Relaxed structures: Fm-3m Pt(111) on P4/mmm PdHg(110)

9 cells of Pt(111) on 4 of PdHg(110), with [1-10] along [1-10]; the film is strained by +4.9% and +2.6% in the plane and −4.3% along its normal. The learned potential PET-MAD placed the film on the substrate, for up to three pairs of terminations. DFT then relaxed up to 6 Å on each side of the interface, with the rest of the substrate held and the rest of the film rigid, and the same atoms of each slab alone.

The interface (Hg24Pd24Pt54), relaxed in r2SCAN+rVV10:
102
Lattice="0 8.5698 0 -7.5815 -4.2849 0 0 0 38.4" pbc="T T F"
Hg -5.692 -0.002 7.165
Hg -1.901 -0.002 7.165
Hg -5.692 4.283 7.165
Hg -1.901 4.283 7.165
Pd -3.798 -2.142 7.519
Pd -3.798 2.143 7.519
Pd -0.008 2.143 7.519
Pd -0.008 6.428 7.519
Hg -5.69 -2.143 9.513
Pd -3.795 0 9.495
Pd -0.004 0 9.495
Hg -5.69 2.142 9.513
Hg -1.9 2.142 9.513
Pd -3.795 4.285 9.495
Pd -0.004 4.285 9.495
Hg -1.9 6.427 9.513
Pd -3.794 -2.144 11.633
Hg -5.689 -0.001 11.628
Hg -1.898 -0.001 11.628
Pd -3.794 2.141 11.633
Pd -0.003 2.141 11.633
Hg -5.689 4.284 11.628
Hg -1.898 4.284 11.628
Pd -0.003 6.426 11.633
Hg -5.677 -2.146 13.761
Pd -7.576 0.002 13.754
Pd -3.791 0.001 13.758
Hg -5.678 2.147 13.763
Hg -1.906 2.141 13.758
Pd -7.577 4.285 13.764
Pd -3.802 4.287 13.76
Hg -1.903 6.434 13.759
Pd -7.575 -2.169 15.822
Pd -7.57 2.169 15.826
Pd -3.783 -2.135 15.901
Hg -5.669 -0.004 15.897
Hg -1.94 0.015 15.913
Pd -3.809 2.154 15.9
Hg -5.64 4.297 15.946
Hg -1.909 4.281 15.863
Pd -0.023 4.18 17.837
Pd -3.902 0.035 18.04
Pd -0.022 0.091 17.971
Hg -1.741 6.497 18.023
Hg -5.669 -2.203 18.084
Hg -1.907 2.083 18.057
Hg -5.825 2.209 18.058
Pd -3.611 4.342 18.052
Pt -7.506 -2.54 20.267
Pt -2.33 0.221 20.307
Pt -7.442 3.053 20.34
Pt -5.042 4.547 20.343
Pt -4.925 -1.108 20.429
Pt -7.492 0.304 20.44
Pt -4.787 1.631 20.413
Pt -2.481 3.198 20.419
Pt -2.526 5.942 20.463
Pt -1.559 1.696 22.543
Pt -6.661 4.562 22.541
Pt -6.645 -1.186 22.561
Pt -4.014 0.238 22.6
Pt -6.564 1.699 22.579
Pt -4.125 3.145 22.596
Pt -1.568 4.546 22.614
Pt -4.148 5.962 22.608
Pt -1.533 7.387 22.56
Pt -5.79 -2.609 24.732
Pt -3.217 -1.196 24.737
Pt -5.75 0.235 24.721
Pt -0.716 0.251 24.724
Pt -3.232 1.682 24.724
Pt -5.775 3.117 24.735
Pt -0.708 3.098 24.732
Pt -3.236 4.537 24.743
Pt -0.688 5.964 24.725
Pt -7.417 -2.596 26.871
Pt -4.89 -1.167 26.871
Pt -7.417 0.261 26.871
Pt -2.362 0.261 26.871
Pt -4.89 1.689 26.871
Pt -7.417 3.117 26.871
Pt -2.362 3.118 26.871
Pt -4.89 4.546 26.871
Pt -2.362 5.974 26.871
Pt -6.559 -1.165 29.018
Pt -4.032 0.263 29.018
Pt -6.559 1.691 29.018
Pt -1.505 1.691 29.018
Pt -4.032 3.12 29.018
Pt -6.559 4.548 29.018
Pt -1.505 4.548 29.018
Pt -4.032 5.976 29.018
Pt -1.505 7.405 29.018
Pt -5.698 -2.59 31.201
Pt -3.171 -1.162 31.201
Pt -5.698 0.267 31.201
Pt -0.644 0.267 31.201
Pt -3.171 1.695 31.201
Pt -5.698 3.123 31.201
Pt -0.644 3.123 31.201
Pt -3.171 4.551 31.201
Pt -0.644 5.98 31.201

The strained slab of Fm-3m Pt(111) alone (Pt54), relaxed in r2SCAN+rVV10:
54
Lattice="0 8.5698 0 -7.5815 -4.2849 0 0 0 24" pbc="T T F"
Pt -7.484 -2.593 6.618
Pt -4.957 -1.165 6.618
Pt -7.484 0.263 6.618
Pt -2.429 0.263 6.618
Pt -4.957 1.692 6.618
Pt -7.484 3.12 6.618
Pt -2.429 3.12 6.618
Pt -4.957 4.548 6.618
Pt -2.429 5.976 6.618
Pt -6.628 -1.178 8.808
Pt -4.101 0.25 8.808
Pt -6.628 1.678 8.808
Pt -1.574 1.679 8.808
Pt -4.101 3.107 8.808
Pt -6.628 4.535 8.808
Pt -1.574 4.535 8.808
Pt -4.101 5.963 8.808
Pt -1.574 7.392 8.808
Pt -5.769 -2.609 10.938
Pt -3.242 -1.181 10.938
Pt -5.769 0.247 10.938
Pt -0.715 0.247 10.938
Pt -3.242 1.676 10.938
Pt -5.769 3.104 10.938
Pt -0.715 3.104 10.938
Pt -3.242 4.532 10.938
Pt -0.715 5.961 10.938
Pt -7.435 -2.599 13.077
Pt -4.907 -1.171 13.077
Pt -7.435 0.257 13.077
Pt -2.38 0.257 13.077
Pt -4.907 1.685 13.077
Pt -7.435 3.114 13.077
Pt -2.38 3.114 13.077
Pt -4.907 4.542 13.077
Pt -2.38 5.97 13.077
Pt -6.577 -1.169 15.224
Pt -4.05 0.259 15.224
Pt -6.577 1.688 15.224
Pt -1.523 1.688 15.224
Pt -4.05 3.116 15.224
Pt -6.577 4.544 15.224
Pt -1.523 4.544 15.224
Pt -4.05 5.973 15.224
Pt -1.523 7.401 15.224
Pt -5.716 -2.594 17.408
Pt -3.189 -1.165 17.408
Pt -5.716 0.263 17.408
Pt -0.662 0.263 17.408
Pt -3.189 1.691 17.408
Pt -5.716 3.119 17.408
Pt -0.662 3.119 17.408
Pt -3.189 4.548 17.408
Pt -0.662 5.976 17.408
